Relaxed structures: amorphous Al58Si26K16 oxide

A learned potential made each cell by melting and quenching, and DFT then relaxed it at 0 K.

A cell of the glass, with its volume free (Al24K6O61Si11), relaxed in r2SCAN+rVV10:
102
Lattice="11.6292 0 0 0 11.6292 0 0 0 11.6292" pbc="T T T"
O 10.165 3.81 0.022
O 1.99 8.166 0.078
Al 8.94 2.667 0.32
Si 2.798 0.7 0.543
O 0.424 5.882 0.642
O 0.068 10.621 0.817
Al 9.942 11.095 0.864
O 4.257 0.977 1.206
K 2.678 4.147 1.438
O 1.682 1.177 1.575
O 8.864 10.201 1.88
O 8.553 2.823 2.072
Al 0.564 0.006 2.24
O 6.3 11.392 2.174
O 10.59 0.718 2.327
O 9.449 5.452 2.256
Si 4.852 0.329 2.647
K 10.619 7.786 2.848
Si 8.875 4.24 3.017
Al 7.672 10.734 2.969
O 3.925 10.722 3.074
Al 9.447 1.653 3.175
O 1.117 10.69 3.519
O 4.958 1.449 3.8
O 7.563 4.69 3.911
O 8.442 0.514 4.022
O 9.798 3.184 4.046
Al 2.652 10.209 4.113
O 7.487 9.958 4.547
O 2.628 8.584 4.823
O 5.257 3.918 4.972
Al 4.453 2.341 5.204
Si 6.794 4.251 5.273
Si 8.329 11.1 5.364
O 10.502 7.806 5.538
O 2.81 2.129 5.663
K 4.459 6.807 5.678
O 7.78 2.984 5.773
Al 9.628 3.453 5.812
O 9.748 10.55 5.818
O 2.75 10.87 5.865
O 10.264 4.98 6.033
K 7.683 7.907 6.44
Al 2.181 9.242 6.353
O 7.563 0.23 6.541
Al 11.005 6.439 6.506
Al 10.571 9.206 6.526
Al 2.274 0.768 6.556
O 6.932 5.243 6.558
O 5.264 1.992 6.841
Al 7.035 1.793 6.901
O 10.153 2.215 6.854
O 1.101 6.559 6.95
O 0.599 9.587 6.971
O 0.577 0.543 7.134
O 5.531 8.591 7.522
O 2.896 8.373 7.771
Si 11.257 1.687 7.861
O 3.503 5.88 8.025
Si 2.214 6.816 8.048
O 10.2 6.975 7.969
O 2.95 0.932 8.212
Al 7.158 4.643 8.229
O 7.352 2.816 8.334
O 10.192 9.662 8.318
Al 0.046 10.738 8.259
Al 4.287 2.075 8.362
O 0.558 2.72 8.613
Si 4.421 8.906 8.572
O 10.589 0.59 8.919
O 8.599 5.111 9.045
O 3.355 3.434 9.06
O 4.103 10.419 9.056
O 5.834 4.85 9.256
Si 9.633 6.29 9.283
Al 4.149 4.996 9.418
O 7.668 0.627 9.579
O 1.771 6.88 9.62
O 1.201 10.598 9.588
Al 2.796 11.418 9.64
O 5.359 1.719 9.688
Si 6.922 2.05 9.772
Al 1.847 2.821 9.769
Al 9.887 8.956 9.921
Al 9.273 0.27 10.036
O 4.459 8.088 9.984
O 10.987 5.771 10.118
O 8.935 7.503 10.125
O 2.572 1.41 10.677
O 11.403 8.6 10.715
Al 3.204 7.256 10.801
O 9.394 10.356 10.828
O 7.474 2.886 11.03
O 1.111 3.787 10.994
O 3.757 5.633 11.031
Al 0.597 7.1 10.987
K 5.952 10.649 11.138
Si 11.443 4.68 11.338
Al 1.144 9.763 11.28
K 7.094 5.757 11.414
O 2.719 10.806 11.542
O 9.503 1.043 11.619

A cell of the glass, with its volume free (Al23K7O58Si10), relaxed in r2SCAN+rVV10:
98
Lattice="10.8291 0 0 0 10.8291 0 0 0 10.8291" pbc="T T T"
O 0.591 5.005 0.15
O 4.238 0.589 0.246
O 8.569 5.801 0.785
O 7.588 0.98 1.028
K 3.565 6.981 0.982
Al 8.99 1.987 1.287
K 10.369 7.83 1.358
Si 4.397 1.081 1.764
O 10.378 1.09 1.846
O 1.996 3.611 1.806
Si 0.866 4.76 1.764
O 5.064 2.548 2.019
O 6.188 7.834 1.993
O 7.877 3.162 2.066
Al 8.613 4.713 2.122
O 1.052 9.788 2.339
O 10.276 4.288 2.376
O 5.568 0.205 2.525
O 2.908 0.962 2.496
O 1.287 6.149 2.53
Al 6.828 1.703 2.571
O 3.854 9.116 2.599
Al 5.553 9.223 2.864
Si 10.628 10.687 2.877
O 4.766 5.307 2.974
Al 6.174 6.443 3.027
O 9.375 9.638 2.972
Al 2.16 2.512 3.105
Al 2.564 10.072 3.144
O 7.716 5.603 3.361
Al 4.939 3.613 3.69
O 8.052 1.029 3.802
O 6.312 2.641 4.213
O 0.943 3.063 4.248
Al 8.257 10.188 4.183
O 0.157 0.489 4.317
O 3.446 2.825 4.274
Al 1.276 6.456 4.315
O 6.692 9.387 4.257
O 5.576 7.043 4.604
O 10.363 5.544 4.73
Al 4.004 6.07 4.66
O 2.879 7.469 4.71
O 9.062 3.473 4.801
O 2.494 10.256 4.902
Si 10.599 3.912 4.954
O 2.365 5.176 4.98
Al 8.473 5.534 4.99
Al 7.808 2.259 5.094
O 0.518 7.904 5.089
O 4.893 4.602 5.316
O 8.275 7.297 5.383
Al 6.626 8.096 5.537
Al 2.441 3.497 5.665
Al 2.12 8.711 5.748
Al 1.064 0.413 5.803
O 9.022 9.807 5.756
Al 9.773 8.185 5.854
K 5.041 0.729 6.08
O 7.426 4.752 6.158
O 1.995 1.823 6.415
O 0.353 3.898 6.474
O 7.767 1.331 6.564
Si 5.894 4.763 6.589
O 0.961 9.769 6.805
O 5.949 8.876 6.882
Al 8.998 0.212 7.074
O 10.508 1.13 7.086
O 2.955 3.972 7.333
O 5.406 6.125 7.294
Al 0.688 2.503 7.466
O 9.963 7.638 7.482
O 2.999 8.568 7.457
O 5.548 3.498 7.599
K 1.313 5.947 8.006
Al 4.712 8.822 8.071
Si 4.092 3.647 8.406
Al 1.723 9.486 8.352
O 9.056 9.995 8.539
O 4.823 10.513 8.674
Si 9.792 8.553 8.781
Al 5.38 6.184 9.045
O 3.916 2.188 9.105
O 0.635 3.167 9.058
O 2.327 0.028 9.246
O 9.547 5.115 9.245
O 0.477 8.785 9.399
Si 3.812 0.62 9.494
O 4.304 4.831 9.499
O 4.849 7.772 9.463
O 6.987 5.769 9.552
O 8.909 7.679 9.867
Si 10.492 4.013 10.026
Si 8.465 6.088 10.038
K 6.726 2.967 10.096
K 0.063 0.618 10.197
K 6.843 9.563 10.559
O 9.546 2.928 10.745

A cell of the glass, with its volume free (Al23K7O58Si10), relaxed in r2SCAN+rVV10:
98
Lattice="11.076 0 0 0 11.076 0 0 0 11.076" pbc="T T T"
K 5.393 3.278 0.143
O 3.108 6.121 0.09
Al 0.328 10.292 0.221
O 6.361 10.445 0.192
O 9.922 0.009 0.375
Al 9.51 1.666 0.543
Si 4.404 6.875 0.713
O 1.81 0.158 0.783
O 11.069 2.598 0.78
Si 2.9 1.386 0.916
O 4.21 0.375 1.095
Al 2.77 9.554 1.116
K 7.907 5.602 1.45
O 7.226 8.216 1.408
Si 5.786 0.062 1.525
O 0.895 9.202 1.548
O 3.84 8.136 1.613
O 5.032 5.736 1.719
K 0.882 6.471 1.696
O 6.528 1.354 2.11
O 2.752 2.36 2.157
O 9.141 2.059 2.259
Al 10.567 3.13 2.393
O 10.102 4.779 2.443
O 5.742 10.006 2.729
Si 6.714 8.671 2.879
O 2.85 9.78 2.995
Al 1.003 10.099 3.13
Al 7.688 2.063 3.245
O 7.296 3.764 3.425
Al 4.793 6.023 3.431
O 5.549 7.655 3.523
Al 3.887 8.417 3.55
O 0.569 2.733 3.661
O 10.298 7.113 3.661
Al 2.232 2.033 3.786
O 3.194 6.736 3.779
O 7.777 8.805 4.045
O 1.579 0.372 4.113
Al 10.108 5.421 4.07
O 10.769 9.665 4.14
O 3.973 1.317 4.274
O 8.011 6.019 4.623
Al 3.23 10.838 4.593
Si 7.025 4.702 4.706
O 5.456 5.091 4.682
O 0.799 5.205 4.73
Si 10.739 8.19 4.774
O 8.03 1.569 4.95
Al 2.024 6.395 5.089
O 9.748 4.076 5.152
O 3.853 9.242 5.171
Al 0.55 3.465 5.316
Al 8.054 7.682 5.35
O 1.175 7.897 5.312
O 2.315 2.814 5.409
Al 3.828 1.885 5.995
O 9.665 8.042 5.991
O 7.205 3.918 6.143
Al 8.938 2.87 6.158
Al 7.178 0.848 6.349
O 10.691 2.255 6.42
O 3.032 5.81 6.37
O 3.215 0.231 6.452
O 5.605 1.641 6.516
K 0.472 10.862 6.609
O 7.058 7.731 6.781
Al 3.68 9.652 6.941
O 7.365 10.336 6.977
O 4.086 3.449 7.089
Al 5.907 3.238 7.232
O 1.237 4.117 7.339
Si 2.824 4.53 7.299
O 8.115 1.849 7.5
Si 6.706 9.038 7.695
O 5.101 9.189 7.791
O 2.311 9.089 7.853
Al 11.011 3.059 7.96
K 10.25 6.458 7.984
O 9.469 3.908 8.13
K 5.367 6.363 8.182
O 6.512 3.69 8.786
O 3.179 5.054 8.825
Al 8.146 3.012 8.904
K 9.071 10.825 9.041
O 0.39 2.042 9.235
O 7.298 8.793 9.22
Si 1.821 8.742 9.336
O 1.47 7.101 9.368
O 0.425 9.512 9.719
Si 2.177 5.731 9.904
O 1.056 4.684 10.357
O 8.429 2.348 10.461
Al 1.112 2.918 10.534
O 2.869 9.095 10.503
O 2.794 2.335 10.698
O 5.445 7.393 10.682
Al 6.595 8.758 10.857

A cell of the glass, with its volume free (Al24K6O61Si11), relaxed in r2SCAN+rVV10:
102
Lattice="11.331 0 0 0 11.331 0 0 0 11.331" pbc="T T T"
Si 3.081 1.021 0.008
O 7.329 2.029 0.14
Al 8.702 9.096 0.207
O 6.026 6.927 0.317
O 4.411 1.77 0.521
O 5.534 4.343 0.479
O 9.099 10.748 0.481
K 0.529 3.225 0.649
O 1.779 7.896 0.636
O 3.5 6.155 0.75
Al 4.814 9.547 0.652
O 1.871 1.098 0.992
Si 5.124 5.783 0.992
Al 0.17 8.456 1.121
O 6.155 10.42 1.274
O 0.152 10.183 1.467
O 10.03 1.392 1.606
Al 8.322 1.945 1.587
K 8.51 5.707 1.648
Si 10.173 11.107 1.644
O 8.408 8.346 1.695
Al 2.861 7.373 1.976
O 3.984 8.752 1.968
O 11.061 7.372 2.38
O 5.14 5.963 2.605
O 7.073 1.16 2.739
O 8.4 3.284 2.683
Si 6.293 11.04 2.77
Al 8.466 9.137 3.207
O 9.61 10.621 3.171
K 2.016 0.381 3.433
O 4.815 11.011 3.455
O 2.472 7.117 3.637
Al 4.335 9.318 3.644
O 7.118 10.052 3.745
Al 7.653 2.432 4.011
O 7.338 6.411 3.958
Si 5.731 6.54 4.016
Al 10.795 7.452 4.072
O 5.272 8.039 4.31
O 9.202 8.165 4.428
Al 9.789 0.161 4.743
O 2.949 9.48 4.666
O 11.291 0.948 4.873
O 6.512 3.35 4.871
O 10.285 5.957 4.976
Si 2.164 8.086 4.958
O 0.578 8.341 5.022
O 8.525 1.374 5.1
O 5.161 5.556 5.212
Al 8.543 6.629 5.232
Si 6.239 4.533 5.898
O 0.51 3.611 6.011
K 5.271 10.615 6.249
Al 0.25 1.899 6.296
Al 11.026 5.075 6.325
O 7.535 5.415 6.329
O 9.299 10.672 6.274
O 2.6 7.419 6.368
K 3.011 4.408 6.524
O 8.847 7.412 6.826
Al 8.525 0.919 6.956
Al 8.839 9.151 7.091
O 6.909 1.61 7.23
O 5.557 3.921 7.248
O 1.43 1.147 7.301
O 10.023 1.893 7.326
O 4.239 1.682 7.423
O 9.66 4.828 7.425
O 7.225 9.593 7.546
O 0.813 5.813 7.72
Si 5.624 2.384 7.816
Al 8.341 6.044 7.877
Al 1.988 7.273 7.974
Al 2.863 0.879 8.162
Al 9.83 3.324 8.325
O 3.361 10.462 8.395
O 9.776 9.166 8.603
O 8.353 0.432 8.971
O 7.154 6.506 9.026
O 0.857 8.222 8.98
Al 7.308 10.332 9.088
Si 0.136 5.38 9.216
O 3.146 6.841 9.183
O 11.207 3.8 9.285
O 10.177 6.488 9.278
K 11.224 0.117 9.401
O 8.514 3.278 9.363
Si 10.642 8.091 9.398
O 5.746 11.058 9.398
O 5.902 2.481 9.452
Si 4.375 10.262 9.605
Al 7.638 1.882 9.712
O 2.703 1.399 9.813
Al 6.384 7.603 10.079
O 4.886 8.794 10.274
O 7.513 8.996 10.281
O 1.029 5.675 10.519
Al 2.399 6.721 10.719
O 10.365 8.408 11.015
O 3.697 10.706 11.1
Al 5.663 2.729 11.238

A cell of the glass, with its volume free (Al23K7O58Si10), relaxed in r2SCAN+rVV10:
98
Lattice="11.0178 0 0 0 11.0178 0 0 0 11.0178" pbc="T T T"
Al 3.431 2.887 0.021
O 8.497 3.882 0.016
Si 4.971 5.309 0
Al 3.144 0.036 0.29
O 10.315 7.77 0.506
O 9.25 10.531 0.663
O 7.587 1.437 0.812
O 5.927 4.27 0.773
K 5.946 8.241 0.938
O 4.001 6.112 1.039
Al 7.292 3.226 1.067
Al 2.234 6.458 1.072
Al 0.771 3.663 1.228
O 3.947 9.893 1.289
O 2.192 1.017 1.388
Al 9.305 1.165 1.369
O 10.423 2.536 1.441
Al 9.639 8.992 1.493
O 0.979 5.342 1.573
O 2.084 8.069 1.645
O 3.643 3.116 1.732
K 9.332 5.786 1.883
O 8.12 8.527 2.33
Si 3.058 9.104 2.402
Si 2.669 2.077 2.515
O 7.508 3.297 2.84
O 1.346 2.982 2.864
O 10.644 9.304 2.928
O 9.48 0.879 3.059
Al 10.762 2.181 3.368
O 4.099 8.258 3.388
O 2.269 10.065 3.399
K 6.628 0.737 3.541
K 4.859 4.795 3.506
O 3.521 1.6 3.791
Al 8.4 8.579 4.022
Al 10.364 10.689 4.094
O 9.798 3.371 4.241
Si 8.229 3.813 4.235
O 8.154 5.435 4.201
O 0.582 0.938 4.343
Al 0.371 8.228 4.254
O 1.879 7.312 4.529
O 9.766 7.48 4.473
Si 3.348 7.989 4.845
O 8.714 10.135 4.754
Al 1.9 10.539 5.07
O 7.249 7.764 5.244
O 0.359 9.652 5.315
Si 3.61 1.758 5.411
Al 8.69 6.476 5.461
O 7.408 3.483 5.592
O 4.555 7.049 5.564
O 5.174 1.478 5.701
O 3.222 3.305 5.824
O 3.095 9.259 5.784
O 2.583 0.763 6.119
Si 5.993 7.34 6.28
K 0.422 2.898 6.492
Al 8.764 10.438 6.494
O 9.546 0.934 6.758
O 6.657 5.991 6.94
O 9.475 6.378 6.97
O 7.086 10.617 7.014
Al 6.053 1.033 7.1
Al 6.793 3.965 7.204
O 9.293 9.043 7.296
Si 3.531 3.678 7.417
O 5.071 4.062 7.498
O 5.809 8.239 7.628
O 7.077 2.256 7.809
O 2.42 4.766 7.93
Si 9.509 7.635 8.013
Al 8.783 1.751 8.09
O 4.987 0.077 8.16
K 2.639 8.124 8.184
O 3.182 2.334 8.271
Al 6.225 9.784 8.368
O 9.719 3.118 8.622
O 7.726 4.706 8.689
Al 6.967 6.334 8.756
O 10.947 7.75 8.761
Al 3.605 0.794 8.921
K 0.013 10.454 9.021
O 8.27 7.418 9.06
O 8.77 0.637 9.368
Si 9.088 4.254 9.577
Al 2.166 4.793 9.645
O 2.565 10.62 9.695
O 10.266 5.31 9.896
O 5.748 6.312 10.014
O 6.659 9.916 10.043
O 3.903 4.376 10.161
O 1.76 6.379 10.313
Al 10.997 6.849 10.251
Al 7.834 0.019 10.617
O 4.137 1.37 10.572
O 1.697 3.411 10.72
